Relaxed crystal structures

MgFe2O4 (Imma), relaxed in r2SCAN+U:
{"group": "Imma", "cell": {"a": 5.928, "b": 5.93, "c": 8.366}, "sites": [["Fe", "4e", 0, 0.25, 0.6195], ["Fe", "4c", 0.25, 0.25, 0.25], ["Mg", "4a", 0, 0, 0], ["O", "8h", 0, 0.0133, 0.2483], ["O", "8i", 0.2406, 0.25, 0.0117]]}

MgFeO2 (C2/m), relaxed in r2SCAN+U:
{"group": "C2/m", "cell": {"a": 5.151, "b": 3.06, "c": 5.192, "beta": 106.11}, "sites": [["Mg", "2a", 0, 0, 0], ["Fe", "2d", 0, 0.5, 0.5], ["O", "4i", 0.269, 0, 0.7638]]}

Fe6O7 (R3), relaxed in r2SCAN+U:
{"group": "R3", "cell": {"a": 5.989, "c": 14.942}, "sites": [["Fe", "3a", 0, 0, 0], ["Fe", "3a", 0, 0, 0.2188], ["Fe", "3a", 0, 0, 0.5978], ["Fe", "9b", 0.0146, 0.4998, 0.0928], ["O", "3a", 0, 0, 0.3421], ["O", "9b", 0.0285, 0.5044, 0.3482], ["O", "9b", 0.1509, 0.7979, 0.1802]]}

Mg4FeO5 (Cm), relaxed in r2SCAN+U:
{"group": "Cm", "cell": {"a": 5.152, "b": 2.986, "c": 24.732, "beta": 92.96}, "sites": [["Mg", "2a", 0, 0, 0], ["Mg", "2a", 0.0509, 0, 0.2043], ["Mg", "2a", 0.1229, 0, 0.4989], ["Mg", "2a", 0.2836, 0, 0.8035], ["Mg", "2a", 0.4324, 0, 0.4007], ["Mg", "2a", 0.6424, 0, 0.9018], ["Mg", "2a", 0.7418, 0, 0.3025], ["Mg", "2a", 0.8124, 0, 0.5971], ["Fe", "2a", 0.3476, 0, 0.1022], ["Fe", "2a", 0.8978, 0, 0.7023], ["O", "2a", 0.0871, 0, 0.3516], ["O", "2a", 0.169, 0, 0.6467], ["O", "2a", 0.3214, 0, 0.9508], ["O", "2a", 0.3966, 0, 0.2534], ["O", "2a", 0.4683, 0, 0.548], ["O", "2a", 0.6079, 0, 0.7556], ["O", "2a", 0.6793, 0, 0.048], ["O", "2a", 0.7065, 0, 0.1563], ["O", "2a", 0.7777, 0, 0.4498], ["O", "2a", 0.9634, 0, 0.8527]]}

MgFeO2 (Cmc21), relaxed in r2SCAN+U:
{"group": "Cmc2_1", "cell": {"a": 3.025, "b": 5.147, "c": 10.21}, "sites": [["Mg", "4a", 0, 0.2132, 0], ["Fe", "4a", 0, 0.1489, 0.2556], ["O", "4a", 0, 0.1307, 0.619], ["O", "4a", 0, 0.4521, 0.3837]]}

Mg3Fe3O8 (R-3m), relaxed in r2SCAN+U:
{"group": "R-3m", "cell": {"a": 5.906, "c": 14.484}, "sites": [["Mg", "9d", 0.5, 0, 0.5], ["Fe", "3a", 0, 0, 0], ["Fe", "6c", 0, 0, 0.3689], ["O", "6c", 0, 0, 0.2421], ["O", "18h", 0.1555, 0.8445, 0.0801]]}

Mg3Fe3O8 (R-3m), relaxed in r2SCAN:
{"group": "R-3m", "cell": {"a": 5.883, "c": 14.406}, "sites": [["Mg", "9d", 0.5, 0, 0.5], ["Fe", "3a", 0, 0, 0], ["Fe", "6c", 0, 0, 0.3695], ["O", "6c", 0, 0, 0.2424], ["O", "18h", 0.1551, 0.8449, 0.0791]]}

Mg7Fe3O10 (C2/m), relaxed in r2SCAN+U:
{"group": "C2/m", "cell": {"a": 5.201, "b": 2.989, "c": 25.407, "beta": 90.94}, "sites": [["Mg", "2a", 0, 0, 0], ["Mg", "4i", 0.0237, 0, 0.286], ["Mg", "4i", 0.3252, 0, 0.9047], ["Mg", "4i", 0.3496, 0, 0.1906], ["Fe", "2c", 0, 0, 0.5], ["Fe", "4i", 0.3222, 0, 0.6147], ["O", "4i", 0.0008, 0, 0.5722], ["O", "4i", 0.0122, 0, 0.143], ["O", "4i", 0.313, 0, 0.7617], ["O", "4i", 0.3374, 0, 0.0477], ["O", "4i", 0.3639, 0, 0.3326]]}

Mg3Fe2O5 (Cm), relaxed in r2SCAN+U:
{"group": "Cm", "cell": {"a": 5.222, "b": 2.988, "c": 25.544, "beta": 90.13}, "sites": [["Mg", "2a", 0, 0, 0], ["Fe", "2a", 0.0123, 0, 0.2872], ["Mg", "2a", 0.9931, 0, 0.7157], ["Mg", "2a", 0.3312, 0, 0.9053], ["Mg", "2a", 0.6688, 0, 0.0947], ["Mg", "2a", 0.3382, 0, 0.1895], ["Mg", "2a", 0.6623, 0, 0.8105], ["Fe", "2a", -0.0179, 0, 0.5033], ["Fe", "2a", 0.3226, 0, 0.6172], ["Fe", "2a", 0.6675, 0, 0.3894], ["O", "2a", -0.0149, 0, 0.575], ["O", "2a", 0.9858, 0, 0.4314], ["O", "2a", 0.0032, 0, 0.1422], ["O", "2a", 0.9968, 0, 0.858], ["O", "2a", 0.328, 0, 0.7633], ["O", "2a", 0.67, 0, 0.2359], ["O", "2a", 0.3344, 0, 0.0475], ["O", "2a", 0.6656, 0, 0.9528], ["O", "2a", 0.3604, 0, 0.3378], ["O", "2a", 0.6608, 0, 0.6696]]}

Mg7Fe3O10 (P-3m1), relaxed in r2SCAN:
{"group": "P-3m1", "cell": {"a": 2.978, "c": 25.36}, "sites": [["Mg", "1a", 0, 0, 0], ["Mg", "2c", 0, 0, 0.2871], ["Mg", "2d", "1/3", "2/3", 0.0957], ["Mg", "2d", "1/3", "2/3", 0.8087], ["Fe", "1b", 0, 0, 0.5], ["Fe", "2d", "1/3", "2/3", 0.3862], ["O", "2c", 0, 0, 0.1435], ["O", "2c", 0, 0, 0.4282], ["O", "2d", "1/3", "2/3", 0.2392], ["O", "2d", "1/3", "2/3", 0.6663], ["O", "2d", "1/3", "2/3", 0.9522]]}

Mg7Fe3O10 (P-1), relaxed in r2SCAN+U:
{"group": "P-1", "cell": {"a": 2.994, "b": 2.996, "c": 24.713, "alpha": 90.61, "beta": 92.37, "gamma": 119.78}, "sites": [["Mg", "1a", 0, 0, 0], ["Mg", "2i", 0.1523, 0.0979, 0.2943], ["Mg", "2i", 0.2324, 0.601, 0.8038], ["Mg", "2i", 0.3838, 0.6995, 0.0981], ["Fe", "1g", 0, 0.5, 0.5], ["Fe", "2i", 0.432, 0.2243, 0.6043], ["O", "2i", 0.0757, 0.0493, 0.1471], ["O", "2i", 0.16, 0.5498, 0.6578], ["O", "2i", 0.2829, 0.0897, 0.4479], ["O", "2i", 0.3081, 0.6502, 0.951], ["O", "2i", 0.4595, 0.7488, 0.2452]]}
